Relaxed structures: P-3m1 La2O2S(0001) on R-3m RbHoSe2(0001)

2 cells of La2O2S(0001) on 2 of RbHoSe2(0001), with [11-20] along [11-20]; the film is strained by +3.3% and +3.3% in the plane and −2.8% along its normal. The learned potential PET-MAD placed the film on the substrate, for up to three pairs of terminations. DFT then relaxed up to 6 Å on each side of the interface, with the rest of the substrate held and the rest of the film rigid, and the same atoms of each slab alone.

The interface (6 Ho, 12 La, 12 O, 6 Rb, 6 S and 12 Se atoms), relaxed in r2SCAN+rVV10:
54
Lattice="-2.0881 3.6167 0 -6.2643 -3.6167 0 0 0 57.6" pbc="T T F"
Rb -4.193 -0.014 6.963
Se -6.276 -1.213 9.085
Se -4.167 2.416 9.08
Ho -2.076 1.21 10.645
Ho -4.196 -2.423 10.654
Se -4.176 0 12.228
Se 0 0 12.228
Rb -6.264 -1.206 14.626
Rb -2.088 -1.206 14.626
Se -4.176 -2.411 17.023
Se -2.088 1.206 17.023
Ho -4.176 0 18.575
Ho 0 0 18.575
Se -6.264 -1.206 20.127
Se -2.088 -1.206 20.127
Rb -4.176 -2.411 22.524
Rb -2.088 1.206 22.524
Se -4.166 0.007 24.939
Se -0.005 -0.002 24.907
Ho -6.285 -1.216 26.451
Ho -2.061 -1.188 26.487
Se -4.211 -2.43 27.98
Se -2.047 1.231 28.057
Rb -4.209 -0.019 29.994
O -4.087 2.452 32.195
O -6.111 -1.098 32.294
La -1.929 1.322 32.652
La -4.06 -2.34 32.851
S -6.164 -3.548 34.63
S -4.026 0.094 34.658
La -6.142 -1.125 36.533
La -1.958 -1.121 36.53
O -4.049 -2.33 37.142
O -1.961 1.287 37.142
O -6.141 -1.124 38.882
O -1.965 -1.124 38.882
La -4.051 -2.329 39.491
La -1.963 1.287 39.491
S -6.139 -3.537 41.382
S -4.051 0.08 41.382
La -6.138 -1.125 43.272
La -1.961 -1.125 43.272
O -4.049 -2.33 43.882
O -1.961 1.287 43.882
O -6.141 -1.124 45.622
O -1.965 -1.124 45.622
La -4.059 -2.333 46.23
La -1.971 1.284 46.23
S -6.143 -3.535 48.145
S -4.055 0.081 48.145
La -6.143 -1.127 50.062
La -1.966 -1.127 50.062
O -4.052 -2.33 50.587
O -1.964 1.286 50.587

The strained slab of P-3m1 La2O2S(0001) alone (12 La, 12 O and 6 S atoms), relaxed in r2SCAN+rVV10:
30
Lattice="-2.0881 3.6167 0 -6.2643 -3.6167 0 0 0 32" pbc="T T F"
O -6.135 -1.116 6.836
O -4.04 2.488 6.836
La -4.038 -2.327 7.357
La -1.955 1.298 7.357
S -6.13 -3.53 9.256
S -4.041 0.085 9.256
La -6.129 -1.12 11.146
La -1.953 -1.12 11.146
O -4.039 -2.324 11.761
O -1.951 1.292 11.761
O -6.131 -1.119 13.501
O -1.955 -1.119 13.501
La -4.041 -2.324 14.11
La -1.953 1.293 14.11
S -6.129 -3.531 16
S -4.041 0.086 16
La -6.128 -1.12 17.891
La -1.952 -1.12 17.891
O -4.039 -2.324 18.501
O -1.951 1.292 18.501
O -6.131 -1.119 20.241
O -1.955 -1.119 20.241
La -4.049 -2.328 20.848
La -1.961 1.289 20.848
S -6.133 -3.53 22.764
S -4.045 0.087 22.764
La -6.133 -1.122 24.68
La -1.956 -1.122 24.68
O -4.042 -2.325 25.206
O -1.954 1.292 25.206
